Relaxed structures: Fm-3m Pt(110) on Pnma LaAsTe(101)

10 cells of Pt(110) on 2 of LaAsTe(101), with [1-14] along [010]; the film is strained by +1.6% and −2.1% in the plane and +0.5% along its normal. The learned potential PET-MAD placed the film on the substrate, for up to three pairs of terminations. DFT then relaxed up to 6 Å on each side of the interface, with the rest of the substrate held and the rest of the film rigid, and the same atoms of each slab alone.

The interface (As32La32Pt90Te32), relaxed in r2SCAN+rVV10:
186
Lattice="-8.3667 0 0 -4.1834 -13.0274 0 0 0 50.4" pbc="T T F"
Te -9.426 -11.731 6.844
Te -5.242 -11.731 6.844
La -7.335 -9.368 7.369
La -3.152 -9.368 7.369
Te -7.312 -6.29 8.084
Te -3.128 -6.29 8.084
As -5.241 -2.706 8.906
As -1.058 -2.706 8.906
La -7.327 -0.194 8.945
La -3.143 -0.194 8.945
As -9.431 -8.588 9.471
As -5.248 -8.588 9.471
As -11.512 -10.084 10.155
As -7.329 -10.084 10.155
La -9.408 -5.398 10.383
La -5.225 -5.398 10.383
As -7.33 -2.834 10.434
As -3.146 -2.834 10.434
Te -9.415 -12.522 11.311
Te -5.231 -12.522 11.311
La -9.413 -9.336 12.444
La -5.229 -9.336 12.444
Te -7.321 -6.86 12.502
Te -3.138 -6.86 12.502
Te -9.413 -3.492 13.235
Te -5.229 -3.492 13.235
La -7.321 -1.016 13.292
La -3.138 -1.016 13.292
Te -11.504 -10.89 14.395
Te -7.321 -10.89 14.395
As -9.413 -7.465 15.211
As -5.229 -7.465 15.211
La -7.321 -4.961 15.25
La -3.138 -4.961 15.25
As -5.229 -0.316 15.696
As -1.046 -0.316 15.696
As -7.321 -1.797 16.322
As -3.138 -1.797 16.322
La -9.413 -10.179 16.767
La -5.229 -10.179 16.767
As -7.321 -7.676 16.806
As -3.138 -7.676 16.806
Te -9.413 -4.25 17.623
Te -5.229 -4.25 17.623
La -5.229 -1.097 18.725
La -1.046 -1.097 18.725
Te -11.504 -11.648 18.783
Te -7.321 -11.648 18.783
Te -9.413 -8.281 19.516
Te -5.229 -8.281 19.516
La -7.321 -5.804 19.573
La -3.138 -5.804 19.573
Te -7.321 -2.651 20.676
Te -3.138 -2.651 20.676
As -9.413 -12.253 21.492
As -5.229 -12.253 21.492
La -7.321 -9.75 21.531
La -3.138 -9.75 21.531
As -9.413 -5.104 21.977
As -5.229 -5.104 21.977
As -7.321 -6.586 22.603
As -3.138 -6.586 22.603
La -5.229 -1.94 23.049
La -1.046 -1.94 23.049
As -11.504 -12.464 23.087
As -7.321 -12.464 23.087
Te -9.413 -9.039 23.904
Te -5.229 -9.039 23.904
La -9.413 -5.885 25.006
La -5.229 -5.885 25.006
Te -7.321 -3.409 25.064
Te -3.138 -3.409 25.064
Te -5.229 -0.042 25.797
Te -1.046 -0.042 25.797
La -11.504 -10.593 25.854
La -7.321 -10.593 25.854
Te -7.194 -7.378 27.035
Te -3.018 -7.253 27.025
La -7.327 -1.549 27.759
La -3.164 -1.619 27.897
As -5.079 -9.788 28.11
As -9.467 -10.069 28.209
As -5.379 -3.791 28.172
As -9.261 -3.91 28.492
As -11.722 -11.419 28.615
As -7.916 -11.854 28.696
La -9.19 -6.74 29.394
La -4.963 -6.491 29.496
As -7.096 -4.264 29.889
As -2.572 -4.281 30.356
Te -0.67 -1.019 30.559
La -5.86 -11.063 30.781
La -9.927 -11.555 30.941
Te -2.855 -8.608 30.897
Te -4.892 -1.707 31.266
Te -7.03 -8.095 31.44
Pt -2.406 -2.402 32.005
Pt -6.42 -3.697 32.187
Pt -1.648 -5.009 32.436
Pt -7.22 -0.993 32.441
Pt -9.377 -7.569 32.498
Pt -5.402 -6.169 32.451
Pt -7.604 -12.838 32.622
Pt -8.335 -10.125 32.693
Pt -4.668 -8.846 32.663
Pt -3.841 -11.485 32.804
Pt -4.01 -4.254 33.707
Pt -7.764 -5.532 33.819
Pt -8.667 -3.005 33.777
Pt -3.167 -6.834 33.937
Pt -4.93 -1.727 33.934
Pt -1.135 -0.464 33.916
Pt -9.84 -12.106 34.005
Pt -6.138 -10.846 34.028
Pt -10.729 -9.505 34.042
Pt -6.923 -8.108 34.107
Pt -1.716 -4.904 35.248
Pt -6.345 -3.641 35.224
Pt -2.585 -2.349 35.233
Pt -5.435 -6.168 35.344
Pt -7.212 -1.051 35.326
Pt -7.574 -12.782 35.402
Pt -8.417 -10.143 35.435
Pt -4.635 -8.816 35.424
Pt -9.255 -7.505 35.359
Pt -3.817 -11.467 35.465
Pt -3.159 -6.837 36.741
Pt -7.777 -5.548 36.691
Pt -4.004 -4.252 36.673
Pt -8.647 -2.995 36.679
Pt -4.879 -1.698 36.693
Pt -1.103 -0.403 36.74
Pt -9.88 -12.114 36.776
Pt -6.113 -10.791 36.783
Pt -10.709 -9.471 36.78
Pt -6.949 -8.153 36.763
Pt -7.575 -12.74 38.14
Pt -3.81 -11.437 38.14
Pt -8.411 -10.134 38.14
Pt -4.646 -8.832 38.14
Pt -9.248 -7.529 38.14
Pt -5.483 -6.226 38.14
Pt -1.718 -4.923 38.14
Pt -6.32 -3.621 38.14
Pt -2.555 -2.318 38.14
Pt -7.156 -1.015 38.14
Pt -9.875 -12.088 39.509
Pt -6.11 -10.786 39.509
Pt -10.712 -9.483 39.509
Pt -6.947 -8.18 39.509
Pt -3.182 -6.877 39.509
Pt -7.784 -5.575 39.509
Pt -4.019 -4.272 39.509
Pt -8.62 -2.969 39.509
Pt -4.855 -1.666 39.509
Pt -1.09 -0.364 39.509
Pt -7.573 -12.739 40.895
Pt -3.808 -11.436 40.895
Pt -8.41 -10.133 40.895
Pt -4.645 -8.83 40.895
Pt -9.247 -7.528 40.895
Pt -5.482 -6.225 40.895
Pt -1.717 -4.922 40.895
Pt -6.318 -3.619 40.895
Pt -2.553 -2.317 40.895
Pt -7.155 -1.014 40.895
Pt -9.87 -12.089 42.398
Pt -6.105 -10.786 42.398
Pt -10.707 -9.483 42.398
Pt -6.942 -8.18 42.398
Pt -3.177 -6.878 42.398
Pt -7.778 -5.575 42.398
Pt -4.013 -4.272 42.398
Pt -8.615 -2.969 42.398
Pt -4.85 -1.667 42.398
Pt -1.085 -0.364 42.398
Pt -7.568 -12.74 43.577
Pt -3.803 -11.438 43.577
Pt -8.404 -10.135 43.577
Pt -4.639 -8.832 43.577
Pt -9.241 -7.529 43.577
Pt -5.476 -6.227 43.577
Pt -1.711 -4.924 43.577
Pt -6.313 -3.621 43.577
Pt -2.548 -2.318 43.577
Pt -7.149 -1.016 43.577

The strained slab of Fm-3m Pt(110) alone (Pt90), relaxed in r2SCAN+rVV10:
90
Lattice="-8.3667 0 0 -4.1834 -13.0274 0 0 0 24" pbc="T T F"
Pt -7.551 -12.724 6.591
Pt -3.785 -11.421 6.591
Pt -8.387 -10.119 6.59
Pt -4.622 -8.816 6.591
Pt -9.223 -7.513 6.591
Pt -5.459 -6.211 6.59
Pt -1.694 -4.908 6.591
Pt -6.295 -3.605 6.59
Pt -2.53 -2.302 6.591
Pt -7.132 -0.999 6.59
Pt -9.852 -12.074 7.755
Pt -6.087 -10.771 7.755
Pt -10.689 -9.468 7.754
Pt -6.924 -8.166 7.755
Pt -3.159 -6.863 7.754
Pt -7.76 -5.56 7.754
Pt -3.995 -4.258 7.754
Pt -8.597 -2.955 7.754
Pt -4.832 -1.652 7.755
Pt -1.067 -0.349 7.754
Pt -7.553 -12.728 9.267
Pt -3.788 -11.425 9.267
Pt -8.39 -10.123 9.267
Pt -4.625 -8.82 9.267
Pt -9.227 -7.517 9.267
Pt -5.461 -6.215 9.267
Pt -1.696 -4.912 9.267
Pt -6.298 -3.609 9.267
Pt -2.533 -2.306 9.267
Pt -7.135 -1.004 9.267
Pt -9.855 -12.078 10.609
Pt -6.09 -10.775 10.608
Pt -10.692 -9.472 10.608
Pt -6.927 -8.17 10.609
Pt -3.162 -6.867 10.608
Pt -7.763 -5.564 10.608
Pt -3.998 -4.261 10.608
Pt -8.6 -2.958 10.608
Pt -4.835 -1.656 10.609
Pt -1.07 -0.353 10.608
Pt -7.555 -12.728 12.008
Pt -3.79 -11.426 12.008
Pt -8.392 -10.123 12.008
Pt -4.627 -8.82 12.008
Pt -9.228 -7.518 12.008
Pt -5.463 -6.215 12.008
Pt -1.698 -4.912 12.008
Pt -6.3 -3.609 12.008
Pt -2.535 -2.307 12.008
Pt -7.137 -1.004 12.008
Pt -9.856 -12.077 13.377
Pt -6.091 -10.774 13.377
Pt -10.692 -9.472 13.377
Pt -6.927 -8.169 13.377
Pt -3.162 -6.866 13.377
Pt -7.764 -5.563 13.377
Pt -3.999 -4.261 13.377
Pt -8.601 -2.958 13.377
Pt -4.836 -1.655 13.377
Pt -1.071 -0.352 13.377
Pt -7.554 -12.727 14.763
Pt -3.789 -11.425 14.763
Pt -8.39 -10.122 14.763
Pt -4.625 -8.819 14.763
Pt -9.227 -7.516 14.763
Pt -5.462 -6.213 14.763
Pt -1.697 -4.911 14.763
Pt -6.299 -3.608 14.763
Pt -2.534 -2.305 14.763
Pt -7.135 -1.003 14.763
Pt -9.85 -12.077 16.266
Pt -6.085 -10.774 16.266
Pt -10.687 -9.472 16.266
Pt -6.922 -8.169 16.266
Pt -3.157 -6.866 16.266
Pt -7.759 -5.564 16.266
Pt -3.994 -4.261 16.266
Pt -8.595 -2.958 16.266
Pt -4.83 -1.655 16.266
Pt -1.065 -0.352 16.266
Pt -7.548 -12.729 17.445
Pt -3.783 -11.426 17.445
Pt -8.385 -10.123 17.445
Pt -4.62 -8.821 17.445
Pt -9.221 -7.518 17.445
Pt -5.456 -6.215 17.445
Pt -1.691 -4.913 17.445
Pt -6.293 -3.61 17.445
Pt -2.528 -2.307 17.445
Pt -7.13 -1.004 17.445
